Relaxed surfaces of Pt3B (P2221)

Miller indices refer to the conventional cell with roughly a = 3.8 Å, b = 7.2 Å, c = 4.0 Å. A slab's termination, or an adsorbate's site, needn't be the most stable one. Unless it was free, the lattice is the bulk crystal's, which may come from another functional.

A (010) slab (8 B and 24 Pt atoms), relaxed in RPBE:
32
Lattice="5.5839 0 0 0.1965 5.5804 0 0 0 26.719" pbc="T T F"
Pt 4.521 1.716 7.182
Pt 1.736 2.456 7.243
Pt 5.483 4.493 7.243
Pt 2.698 5.237 7.181
B 0.719 0.684 7.918
B 3.608 3.476 7.92
Pt 2.126 0.716 9.683
Pt 4.906 0.675 9.684
Pt 5.003 3.415 9.69
Pt 2.207 3.556 9.687
B 2.164 2.121 11.257
B 5.05 4.852 11.26
Pt 0.723 0.697 12.21
Pt 3.511 0.696 12.24
Pt 3.603 3.487 12.227
Pt 0.815 3.487 12.261
Pt 4.952 2.09 14.418
Pt 2.259 4.879 14.439
Pt 2.16 2.085 14.469
Pt 5.051 4.885 14.452
B 0.686 0.694 15.422
B 3.636 3.487 15.419
Pt 2.091 0.683 16.996
Pt 4.834 0.701 16.992
Pt 2.232 3.484 16.995
Pt 5.073 3.483 16.988
B 2.173 2.088 18.761
B 5.061 4.879 18.759
Pt 0.366 1.134 19.436
Pt 3.979 3.041 19.436
Pt 3.138 0.27 19.498
Pt 1.204 3.905 19.497

A (010) slab with H added as an adsorbate (16 B, 1 H and 48 Pt atoms), relaxed in RPBE with the first 32 atoms held:
65
Lattice="-5.3873 5.5804 0 -5.7804 -5.5804 0 0 0 26.719" pbc="T T F"
Pt -6.844 -3.864 5.932
Pt -8.666 -0.344 5.931
Pt -3.082 -0.344 5.931
Pt -6.647 1.716 5.932
Pt -4.045 -3.124 5.993
Pt -5.881 -1.087 5.993
Pt -3.848 2.456 5.993
Pt -5.684 4.493 5.993
B -7.756 -2.104 6.67
B -10.449 0.684 6.668
B -4.865 0.684 6.668
B -7.559 3.476 6.67
Pt -6.361 -2.165 8.44
Pt -9.157 -2.024 8.437
Pt -3.573 -2.024 8.437
Pt -9.042 0.716 8.433
Pt -6.262 0.675 8.434
Pt -3.458 0.716 8.433
Pt -0.678 0.675 8.434
Pt -6.165 3.415 8.44
B -3.616 -3.46 10.007
B -6.314 -0.728 10.01
B -3.42 2.121 10.007
B -6.118 4.852 10.01
Pt -5.058 -4.883 10.96
Pt -7.762 -2.094 10.977
Pt -4.965 -2.093 11.011
Pt -2.178 -2.094 10.977
Pt -7.657 0.696 10.99
Pt -4.861 0.697 10.96
Pt -2.073 0.696 10.99
Pt -4.769 3.487 11.011
Pt -6.384 -3.529 13.154
Pt -9.113 -0.762 13.168
Pt -3.523 -0.762 13.189
Pt -6.321 -0.729 13.201
Pt -8.991 2.024 13.213
Pt -6.192 2.05 13.161
Pt -3.412 2.018 13.219
Pt -6.133 4.843 13.21
B -7.787 -2.146 14.149
B -10.492 0.632 14.164
B -4.892 0.639 14.181
B -7.586 3.418 14.173
Pt -6.378 -2.244 15.666
Pt -9.081 0.534 15.698
Pt -3.501 0.512 15.747
Pt -6.176 3.349 15.702
Pt -3.615 -2.241 15.796
Pt -6.32 0.553 15.777
Pt -0.761 0.557 15.78
Pt -3.418 3.316 15.769
Pt -5.088 -3.687 17.84
B -3.164 -2.737 17.824
B -5.92 0.009 17.84
B -0.36 -0.017 17.79
Pt -4.902 1.913 17.843
B -2.979 2.838 17.858
Pt -9.674 -0.872 18.131
Pt -7.736 0.977 18.207
Pt -6.916 -1.804 18.253
Pt -4.108 -0.902 18.299
Pt -2.128 0.999 18.334
Pt -6.729 3.776 18.415
H -2.44 -0.681 19.274

A (010) slab with H added as an adsorbate (16 B, 1 H and 48 Pt atoms), relaxed in RPBE with the first 32 atoms held:
65
Lattice="-5.3873 5.5804 0 -5.7804 -5.5804 0 0 0 26.719" pbc="T T F"
Pt -6.844 -3.864 5.932
Pt -8.666 -0.344 5.931
Pt -3.082 -0.344 5.931
Pt -6.647 1.716 5.932
Pt -4.045 -3.124 5.993
Pt -5.881 -1.087 5.993
Pt -3.848 2.456 5.993
Pt -5.684 4.493 5.993
B -7.756 -2.104 6.67
B -10.449 0.684 6.668
B -4.865 0.684 6.668
B -7.559 3.476 6.67
Pt -6.361 -2.165 8.44
Pt -9.157 -2.024 8.437
Pt -3.573 -2.024 8.437
Pt -9.042 0.716 8.433
Pt -6.262 0.675 8.434
Pt -3.458 0.716 8.433
Pt -0.678 0.675 8.434
Pt -6.165 3.415 8.44
B -3.616 -3.46 10.007
B -6.314 -0.728 10.01
B -3.42 2.121 10.007
B -6.118 4.852 10.01
Pt -5.058 -4.883 10.96
Pt -7.762 -2.094 10.977
Pt -4.965 -2.093 11.011
Pt -2.178 -2.094 10.977
Pt -7.657 0.696 10.99
Pt -4.861 0.697 10.96
Pt -2.073 0.696 10.99
Pt -4.769 3.487 11.011
Pt -6.387 -3.532 13.149
Pt -9.111 -0.756 13.171
Pt -3.528 -0.759 13.19
Pt -6.321 -0.728 13.208
Pt -8.989 2.026 13.207
Pt -6.191 2.046 13.169
Pt -3.416 2.02 13.209
Pt -6.129 4.845 13.207
B -7.782 -2.152 14.137
B -10.489 0.64 14.17
B -4.89 0.638 14.194
B -7.59 3.426 14.16
Pt -6.381 -2.255 15.671
Pt -3.473 0.518 15.744
Pt -9.062 0.551 15.699
Pt -6.184 3.34 15.684
Pt -3.622 -2.23 15.793
Pt -6.297 0.537 15.803
Pt -0.731 0.547 15.788
Pt -3.418 3.324 15.754
Pt -5.057 -3.638 17.825
Pt -4.855 1.957 17.818
B -2.935 2.904 17.842
B -3.143 -2.648 17.865
B -5.915 0.079 17.908
B -0.33 0.053 17.868
Pt -9.635 -0.822 18.127
Pt -7.726 1.041 18.213
Pt -6.872 -1.758 18.281
Pt -4.051 -0.807 18.3
Pt -2.113 1.04 18.264
Pt -6.674 3.817 18.302
H -4.113 -0.865 19.864

A (010) slab with H added as an adsorbate (16 B, 1 H and 48 Pt atoms), relaxed in RPBE with the first 32 atoms held:
65
Lattice="-5.3873 5.5804 0 -5.7804 -5.5804 0 0 0 26.719" pbc="T T F"
Pt -6.844 -3.864 5.932
Pt -8.666 -0.344 5.931
Pt -3.082 -0.344 5.931
Pt -6.647 1.716 5.932
Pt -4.045 -3.124 5.993
Pt -5.881 -1.087 5.993
Pt -3.848 2.456 5.993
Pt -5.684 4.493 5.993
B -7.756 -2.104 6.67
B -10.449 0.684 6.668
B -4.865 0.684 6.668
B -7.559 3.476 6.67
Pt -6.361 -2.165 8.44
Pt -9.157 -2.024 8.437
Pt -3.573 -2.024 8.437
Pt -9.042 0.716 8.433
Pt -6.262 0.675 8.434
Pt -3.458 0.716 8.433
Pt -0.678 0.675 8.434
Pt -6.165 3.415 8.44
B -3.616 -3.46 10.007
B -6.314 -0.728 10.01
B -3.42 2.121 10.007
B -6.118 4.852 10.01
Pt -5.058 -4.883 10.96
Pt -7.762 -2.094 10.977
Pt -4.965 -2.093 11.011
Pt -2.178 -2.094 10.977
Pt -7.657 0.696 10.99
Pt -4.861 0.697 10.96
Pt -2.073 0.696 10.99
Pt -4.769 3.487 11.011
Pt -6.379 -3.522 13.166
Pt -9.102 -0.759 13.178
Pt -3.52 -0.756 13.17
Pt -6.32 -0.73 13.207
Pt -8.985 2.022 13.215
Pt -3.399 2.027 13.221
Pt -6.183 2.055 13.157
Pt -6.122 4.852 13.196
B -7.768 -2.141 14.17
B -10.487 0.631 14.168
B -4.897 0.642 14.169
B -7.586 3.433 14.153
Pt -6.371 -2.254 15.706
Pt -3.488 0.528 15.712
Pt -9.085 0.556 15.721
Pt -6.175 3.34 15.672
Pt -3.614 -2.244 15.774
Pt -6.32 0.536 15.778
Pt -0.739 0.553 15.781
Pt -3.405 3.325 15.778
B -0.36 0.025 17.845
Pt -4.88 1.925 17.839
Pt -5.042 -3.677 17.905
B -3.137 -2.677 17.853
B -5.916 0.047 17.855
B -2.987 2.877 17.88
Pt -9.66 -0.84 18.135
Pt -4.07 -0.832 18.167
Pt -7.72 1.014 18.205
Pt -2.153 1.01 18.232
Pt -6.689 3.795 18.285
Pt -6.93 -1.751 18.365
H -5.861 -2.865 19.198

A (010) slab (16 B and 48 Pt atoms), relaxed in RPBE with the first 32 atoms held:
64
Lattice="-5.3873 5.5804 0 -5.7804 -5.5804 0 0 0 26.719" pbc="T T F"
Pt -6.844 -3.864 5.932
Pt -8.666 -0.344 5.931
Pt -3.082 -0.344 5.931
Pt -6.647 1.716 5.932
Pt -4.045 -3.124 5.993
Pt -5.881 -1.087 5.993
Pt -3.848 2.456 5.993
Pt -5.684 4.493 5.993
B -7.756 -2.104 6.67
B -10.449 0.684 6.668
B -4.865 0.684 6.668
B -7.559 3.476 6.67
Pt -6.361 -2.165 8.44
Pt -9.157 -2.024 8.437
Pt -3.573 -2.024 8.437
Pt -9.042 0.716 8.433
Pt -6.262 0.675 8.434
Pt -3.458 0.716 8.433
Pt -0.678 0.675 8.434
Pt -6.165 3.415 8.44
B -3.616 -3.46 10.007
B -6.314 -0.728 10.01
B -3.42 2.121 10.007
B -6.118 4.852 10.01
Pt -5.058 -4.883 10.96
Pt -7.762 -2.094 10.977
Pt -4.965 -2.093 11.011
Pt -2.178 -2.094 10.977
Pt -7.657 0.696 10.99
Pt -4.861 0.697 10.96
Pt -2.073 0.696 10.99
Pt -4.769 3.487 11.011
Pt -6.384 -3.53 13.158
Pt -9.109 -0.763 13.174
Pt -3.525 -0.763 13.176
Pt -6.323 -0.734 13.205
Pt -8.991 2.02 13.216
Pt -6.188 2.049 13.159
Pt -3.406 2.02 13.217
Pt -6.127 4.846 13.204
B -7.784 -2.151 14.159
B -10.482 0.637 14.172
B -4.9 0.636 14.175
B -7.587 3.431 14.16
Pt -6.37 -2.262 15.678
Pt -9.068 0.516 15.71
Pt -3.483 0.515 15.711
Pt -6.172 3.319 15.677
Pt -3.608 -2.267 15.783
Pt -6.314 0.531 15.787
Pt -0.728 0.53 15.784
Pt -3.409 3.314 15.784
Pt -5.073 -3.67 17.849
Pt -4.875 1.911 17.846
B -3.169 -2.703 17.89
B -5.933 0.031 17.877
B -0.346 0.027 17.874
B -2.97 2.875 17.89
Pt -4.08 -0.85 18.163
Pt -9.66 -0.849 18.161
Pt -7.736 1.001 18.221
Pt -2.152 0.996 18.216
Pt -6.893 -1.796 18.277
Pt -6.696 3.783 18.274

A (010) slab with S added as an adsorbate (16 B, 48 Pt and 1 S atoms), relaxed in RPBE with the first 32 atoms held:
65
Lattice="-5.3873 5.5804 0 -5.7804 -5.5804 0 0 0 26.719" pbc="T T F"
Pt -6.844 -3.864 5.932
Pt -8.666 -0.344 5.931
Pt -3.082 -0.344 5.931
Pt -6.647 1.716 5.932
Pt -4.045 -3.124 5.993
Pt -5.881 -1.087 5.993
Pt -3.848 2.456 5.993
Pt -5.684 4.493 5.993
B -7.756 -2.104 6.67
B -10.449 0.684 6.668
B -4.865 0.684 6.668
B -7.559 3.476 6.67
Pt -6.361 -2.165 8.44
Pt -9.157 -2.024 8.437
Pt -3.573 -2.024 8.437
Pt -9.042 0.716 8.433
Pt -6.262 0.675 8.434
Pt -3.458 0.716 8.433
Pt -0.678 0.675 8.434
Pt -6.165 3.415 8.44
B -3.616 -3.46 10.007
B -6.314 -0.728 10.01
B -3.42 2.121 10.007
B -6.118 4.852 10.01
Pt -5.058 -4.883 10.96
Pt -7.762 -2.094 10.977
Pt -4.965 -2.093 11.011
Pt -2.178 -2.094 10.977
Pt -7.657 0.696 10.99
Pt -4.861 0.697 10.96
Pt -2.073 0.696 10.99
Pt -4.769 3.487 11.011
Pt -6.235 2.138 13.14
Pt -6.425 -3.439 13.199
Pt -3.632 -3.41 13.211
Pt -9.094 -0.605 13.176
Pt -6.294 -0.648 13.199
Pt -3.509 -0.604 13.169
Pt -0.697 -0.634 13.217
Pt -3.43 2.181 13.232
B -2.131 -2.041 14.123
B -5.029 -4.831 14.203
B -7.738 -2.011 14.17
B -4.866 0.756 14.163
Pt -9.155 -1.775 15.722
Pt -3.558 -1.819 15.708
Pt -6.276 0.959 15.687
Pt -6.438 -4.619 15.804
Pt -6.309 -1.856 15.765
Pt -9.024 1.017 15.822
Pt -3.49 1.022 15.836
Pt -6.119 3.699 15.79
B -2.09 -0.471 16.475
B -6.687 -1.211 17.77
Pt -7.772 -3.091 17.905
B -9.424 1.536 17.906
B -3.895 1.551 17.967
Pt -7.561 2.5 18.108
Pt -8.502 -0.332 18.175
Pt -4.919 -2.19 18.268
Pt -5.714 0.583 18.306
Pt -4.687 3.406 18.292
Pt -2.912 -0.277 18.393
Pt -5.855 -4.92 18.494
S -6.485 4.263 19.462

A (010) slab with S added as an adsorbate (16 B, 48 Pt and 1 S atoms), relaxed in RPBE with the first 32 atoms held:
65
Lattice="-5.3873 5.5804 0 -5.7804 -5.5804 0 0 0 26.719" pbc="T T F"
Pt -6.844 -3.864 5.932
Pt -8.666 -0.344 5.931
Pt -3.082 -0.344 5.931
Pt -6.647 1.716 5.932
Pt -4.045 -3.124 5.993
Pt -5.881 -1.087 5.993
Pt -3.848 2.456 5.993
Pt -5.684 4.493 5.993
B -7.756 -2.104 6.67
B -10.449 0.684 6.668
B -4.865 0.684 6.668
B -7.559 3.476 6.67
Pt -6.361 -2.165 8.44
Pt -9.157 -2.024 8.437
Pt -3.573 -2.024 8.437
Pt -9.042 0.716 8.433
Pt -6.262 0.675 8.434
Pt -3.458 0.716 8.433
Pt -0.678 0.675 8.434
Pt -6.165 3.415 8.44
B -3.616 -3.46 10.007
B -6.314 -0.728 10.01
B -3.42 2.121 10.007
B -6.118 4.852 10.01
Pt -5.058 -4.883 10.96
Pt -7.762 -2.094 10.977
Pt -4.965 -2.093 11.011
Pt -2.178 -2.094 10.977
Pt -7.657 0.696 10.99
Pt -4.861 0.697 10.96
Pt -2.073 0.696 10.99
Pt -4.769 3.487 11.011
Pt -6.405 -3.486 13.18
Pt -3.619 -3.491 13.202
Pt -9.094 -0.687 13.208
Pt -6.314 -0.696 13.194
Pt -3.516 -0.684 13.17
Pt -6.205 2.089 13.156
Pt -3.414 2.094 13.234
Pt -6.103 4.888 13.192
B -7.529 3.491 14.135
B -5.088 -4.876 14.179
B -7.719 -2.083 14.187
B -4.887 0.691 14.168
Pt -3.567 -2.1 15.695
Pt -6.338 0.674 15.715
Pt -6.116 3.45 15.716
Pt -9.132 -2.084 15.765
Pt -6.303 -2.138 15.778
Pt -9.121 0.676 15.797
Pt -3.476 0.667 15.769
Pt -0.766 0.682 15.759
B -0.755 -0.725 17.417
B -3.479 2.104 17.434
B -6.297 -0.722 17.46
B -8.893 2.139 17.456
Pt -5.237 -4.493 18.209
Pt -4.559 -1.659 18.205
Pt -5.208 1.124 18.17
Pt -7.18 3.107 18.242
Pt -7.524 -2.45 18.298
Pt -7.929 0.318 18.271
Pt -4.464 3.892 18.264
Pt -2.454 0.303 18.389
S -6.832 -4.048 19.808

A (010) slab (16 B and 48 Pt atoms), relaxed in RPBE with the first 32 atoms held:
64
Lattice="-5.3873 5.5804 0 -5.7804 -5.5804 0 0 0 26.719" pbc="T T F"
Pt -6.844 -3.864 5.932
Pt -8.666 -0.344 5.931
Pt -3.082 -0.344 5.931
Pt -6.647 1.716 5.932
Pt -4.045 -3.124 5.993
Pt -5.881 -1.087 5.993
Pt -3.848 2.456 5.993
Pt -5.684 4.493 5.993
B -7.756 -2.104 6.67
B -10.449 0.684 6.668
B -4.865 0.684 6.668
B -7.559 3.476 6.67
Pt -6.361 -2.165 8.44
Pt -9.157 -2.024 8.437
Pt -3.573 -2.024 8.437
Pt -9.042 0.716 8.433
Pt -6.262 0.675 8.434
Pt -3.458 0.716 8.433
Pt -0.678 0.675 8.434
Pt -6.165 3.415 8.44
B -3.616 -3.46 10.007
B -6.314 -0.728 10.01
B -3.42 2.121 10.007
B -6.118 4.852 10.01
Pt -5.058 -4.883 10.96
Pt -7.762 -2.094 10.977
Pt -4.965 -2.093 11.011
Pt -2.178 -2.094 10.977
Pt -7.657 0.696 10.99
Pt -4.861 0.697 10.96
Pt -2.073 0.696 10.99
Pt -4.769 3.487 11.011
Pt -6.22 2.126 13.141
Pt -6.426 -3.423 13.174
Pt -3.624 -3.436 13.196
Pt -6.298 -0.651 13.228
Pt -9.088 -0.638 13.184
Pt -3.521 -0.615 13.173
Pt -0.708 -0.639 13.177
Pt -3.423 2.161 13.252
B -2.152 -2.049 14.084
B -5.035 -4.842 14.152
B -7.702 -2.025 14.22
B -4.85 0.756 14.19
Pt -6.478 -4.624 15.695
Pt -9.143 -1.889 15.735
Pt -3.537 -1.87 15.7
Pt -6.284 0.899 15.704
Pt -6.097 3.67 15.715
Pt -9.053 0.919 15.796
Pt -6.297 -1.871 15.855
Pt -3.505 0.934 15.89
B -2.026 -0.533 16.545
Pt -7.736 -3.299 17.922
B -9.443 1.375 17.95
Pt -7.615 2.41 17.865
B -6.693 -1.396 17.969
Pt -8.597 -0.566 18.128
B -3.89 1.353 18.116
Pt -4.886 3.148 18.144
Pt -5.836 -5.28 18.198
Pt -4.834 -2.274 18.269
Pt -5.807 0.488 18.335
Pt -2.777 -0.403 18.425

A (010) slab with S added as an adsorbate (16 B, 48 Pt and 1 S atoms), relaxed in RPBE with the first 32 atoms held:
65
Lattice="-5.3873 5.5804 0 -5.7804 -5.5804 0 0 0 26.719" pbc="T T F"
Pt -6.844 -3.864 5.932
Pt -8.666 -0.344 5.931
Pt -3.082 -0.344 5.931
Pt -6.647 1.716 5.932
Pt -4.045 -3.124 5.993
Pt -5.881 -1.087 5.993
Pt -3.848 2.456 5.993
Pt -5.684 4.493 5.993
B -7.756 -2.104 6.67
B -10.449 0.684 6.668
B -4.865 0.684 6.668
B -7.559 3.476 6.67
Pt -6.361 -2.165 8.44
Pt -9.157 -2.024 8.437
Pt -3.573 -2.024 8.437
Pt -9.042 0.716 8.433
Pt -6.262 0.675 8.434
Pt -3.458 0.716 8.433
Pt -0.678 0.675 8.434
Pt -6.165 3.415 8.44
B -3.616 -3.46 10.007
B -6.314 -0.728 10.01
B -3.42 2.121 10.007
B -6.118 4.852 10.01
Pt -5.058 -4.883 10.96
Pt -7.762 -2.094 10.977
Pt -4.965 -2.093 11.011
Pt -2.178 -2.094 10.977
Pt -7.657 0.696 10.99
Pt -4.861 0.697 10.96
Pt -2.073 0.696 10.99
Pt -4.769 3.487 11.011
Pt -6.407 -3.52 13.176
Pt -3.625 -3.481 13.215
Pt -9.088 -0.674 13.189
Pt -6.296 -0.727 13.181
Pt -3.498 -0.68 13.184
Pt -6.221 2.077 13.159
Pt -3.422 2.102 13.196
Pt -6.096 4.854 13.219
B -7.77 -2.101 14.142
B -4.872 0.698 14.133
B -5.069 -4.894 14.181
B -7.54 3.474 14.165
Pt -6.366 -2.222 15.712
Pt -3.619 -1.991 15.702
Pt -6.317 0.58 15.685
Pt -9.171 -1.988 15.755
Pt -0.74 0.569 15.756
Pt -9.083 0.762 15.801
Pt -3.515 0.811 15.761
Pt -6.192 3.369 15.798
B -7.841 -2.069 17.436
B -5.18 -4.853 17.466
B -2.258 -2.121 17.478
B -5.029 0.568 17.467
Pt -4.173 -3.118 18.12
Pt -6.846 1.625 18.136
Pt -6.993 -3.839 18.217
Pt -6.057 -1.135 18.21
Pt -3.205 -0.399 18.22
Pt -3.976 2.303 18.157
Pt -5.867 4.596 18.298
Pt -8.839 -0.369 18.426
S -4.34 3.838 19.845

A (010) slab with S added as an adsorbate (16 B, 48 Pt and 1 S atoms), relaxed in RPBE with the first 32 atoms held:
65
Lattice="-5.3873 5.5804 0 -5.7804 -5.5804 0 0 0 26.719" pbc="T T F"
Pt -6.844 -3.864 5.932
Pt -8.666 -0.344 5.931
Pt -3.082 -0.344 5.931
Pt -6.647 1.716 5.932
Pt -4.045 -3.124 5.993
Pt -5.881 -1.087 5.993
Pt -3.848 2.456 5.993
Pt -5.684 4.493 5.993
B -7.756 -2.104 6.67
B -10.449 0.684 6.668
B -4.865 0.684 6.668
B -7.559 3.476 6.67
Pt -6.361 -2.165 8.44
Pt -9.157 -2.024 8.437
Pt -3.573 -2.024 8.437
Pt -9.042 0.716 8.433
Pt -6.262 0.675 8.434
Pt -3.458 0.716 8.433
Pt -0.678 0.675 8.434
Pt -6.165 3.415 8.44
B -3.616 -3.46 10.007
B -6.314 -0.728 10.01
B -3.42 2.121 10.007
B -6.118 4.852 10.01
Pt -5.058 -4.883 10.96
Pt -7.762 -2.094 10.977
Pt -4.965 -2.093 11.011
Pt -2.178 -2.094 10.977
Pt -7.657 0.696 10.99
Pt -4.861 0.697 10.96
Pt -2.073 0.696 10.99
Pt -4.769 3.487 11.011
Pt -6.397 -3.484 13.176
Pt -9.111 -0.699 13.175
Pt -6.306 -0.679 13.19
Pt -3.523 -0.701 13.184
Pt -0.729 -0.686 13.215
Pt -8.991 2.09 13.206
Pt -6.211 2.116 13.19
Pt -3.405 2.088 13.167
B -7.785 -2.092 14.142
B -4.864 0.72 14.147
B -5.073 -4.878 14.168
B -2.206 -2.087 14.207
Pt -9.204 -2.025 15.744
Pt -6.351 -2.043 15.665
Pt -3.488 0.745 15.706
Pt -9.049 0.752 15.702
Pt -6.3 0.788 15.738
Pt -6.489 -4.829 15.78
Pt -3.611 -2.002 15.777
Pt -6.182 3.581 15.753
B -8.775 -1.548 17.839
B -5.816 1.196 17.838
Pt -2.097 2.137 17.805
B -6.003 -4.434 17.886
Pt -7.689 2.181 17.855
Pt -6.875 -0.649 18.04
Pt -5.081 -2.56 18.161
Pt -1.302 -0.62 18.223
Pt -4.841 3.04 18.178
Pt -4.045 0.199 18.284
Pt -9.58 0.277 18.33
B -3.262 -1.833 18.848
S -2.724 -0.68 20.152

A (010) slab (16 B and 48 Pt atoms), relaxed in RPBE with the first 32 atoms held:
64
Lattice="-5.3873 5.5804 0 -5.7804 -5.5804 0 0 0 26.719" pbc="T T F"
Pt -6.844 -3.864 5.932
Pt -8.666 -0.344 5.931
Pt -3.082 -0.344 5.931
Pt -6.647 1.716 5.932
Pt -4.045 -3.124 5.993
Pt -5.881 -1.087 5.993
Pt -3.848 2.456 5.993
Pt -5.684 4.493 5.993
B -7.756 -2.104 6.67
B -10.449 0.684 6.668
B -4.865 0.684 6.668
B -7.559 3.476 6.67
Pt -6.361 -2.165 8.44
Pt -9.157 -2.024 8.437
Pt -3.573 -2.024 8.437
Pt -9.042 0.716 8.433
Pt -6.262 0.675 8.434
Pt -3.458 0.716 8.433
Pt -0.678 0.675 8.434
Pt -6.165 3.415 8.44
B -3.616 -3.46 10.007
B -6.314 -0.728 10.01
B -3.42 2.121 10.007
B -6.118 4.852 10.01
Pt -5.058 -4.883 10.96
Pt -7.762 -2.094 10.977
Pt -4.965 -2.093 11.011
Pt -2.178 -2.094 10.977
Pt -7.657 0.696 10.99
Pt -4.861 0.697 10.96
Pt -2.073 0.696 10.99
Pt -4.769 3.487 11.011
Pt -6.407 -3.507 13.174
Pt -3.616 -3.482 13.205
Pt -9.091 -0.688 13.181
Pt -6.3 -0.71 13.201
Pt -3.508 -0.688 13.181
Pt -6.21 2.073 13.173
Pt -3.42 2.099 13.205
Pt -6.104 4.87 13.2
B -7.548 3.484 14.149
B -5.059 -4.884 14.163
B -7.745 -2.096 14.151
B -4.862 0.697 14.164
Pt -6.335 -2.238 15.727
Pt -9.151 -1.996 15.734
Pt -3.567 -1.995 15.733
Pt -6.264 0.57 15.745
Pt -0.679 0.569 15.745
Pt -9.034 0.779 15.741
Pt -3.45 0.78 15.742
Pt -6.138 3.343 15.726
B -7.741 -2.137 17.492
B -10.441 0.657 17.525
B -4.858 0.659 17.523
B -7.544 3.444 17.489
Pt -6.857 -3.911 18.23
Pt -4.039 -3.147 18.152
Pt -5.866 -1.123 18.152
Pt -8.632 -0.356 18.212
Pt -3.05 -0.358 18.212
Pt -6.661 1.67 18.228
Pt -3.841 2.433 18.153
Pt -5.67 4.458 18.151
